Relaxed point defects in GaS (P63/mmc)

Each is one defect in a periodic cell, named by the atoms that it adds and removes. Nearby atoms may have rearranged, and its site needn't be the most stable one. Unless it was free, the lattice is the bulk crystal's, which may come from another functional.

One interstitial Li atom (Ga28LiS28, charge -1), relaxed in r2SCAN+rVV10:
57
Lattice="7.162 6.2024 0 -1.7905 9.3037 0 0 0 15.5072" pbc="T T T"
S 0.003 1.973 1.648
S 1.78 5.12 1.579
S 5.418 5.122 1.642
S -0.047 8.243 1.64
S 3.573 8.198 1.576
S 1.789 11.318 1.569
S 5.383 11.294 1.557
Ga 1.821 3.049 2.665
Ga -0.02 6.118 2.662
Ga 3.563 6.127 2.679
Ga 1.808 9.245 2.668
Ga 5.326 9.231 2.67
Ga 3.591 12.283 2.672
Ga 5.355 15.44 2.844
Ga 1.8 3.148 5.097
Ga -0.016 6.249 5.094
Ga 3.577 6.256 5.106
Ga 1.804 9.354 5.099
Ga 5.336 9.36 5.097
Ga 3.566 12.456 5.097
Ga 7.139 6.253 5.239
S -0.007 2.161 6.195
S 1.783 5.222 6.166
S 5.339 5.211 6.236
S 0.022 8.315 6.2
S 3.577 8.324 6.202
S 1.789 11.422 6.186
S 5.363 11.432 6.182
S 0.012 4.075 9.321
S 3.586 4.085 9.318
S 1.799 7.182 9.304
S 5.354 7.192 9.303
S 0.037 10.297 9.265
S 3.593 10.285 9.339
S 5.382 13.345 9.308
Ga -1.762 9.254 10.262
Ga 1.808 3.051 10.404
Ga 0.038 6.147 10.406
Ga 3.573 6.153 10.404
Ga 1.797 9.251 10.396
Ga 5.393 9.256 10.409
Ga 3.576 12.359 10.406
Ga 0.022 0.07 12.653
Ga 1.785 3.222 12.828
Ga 0.051 6.275 12.83
Ga 3.567 6.26 12.833
Ga 1.81 9.38 12.821
Ga 5.396 9.39 12.839
Ga 3.556 12.456 12.835
S 5.372 13.535 13.848
S -0.008 4.213 13.94
S 3.588 4.188 13.928
S 1.803 7.31 13.922
S 5.422 7.263 13.858
S -0.043 10.383 13.858
S 3.595 10.386 13.92
Li 5.363 15.494 15.499
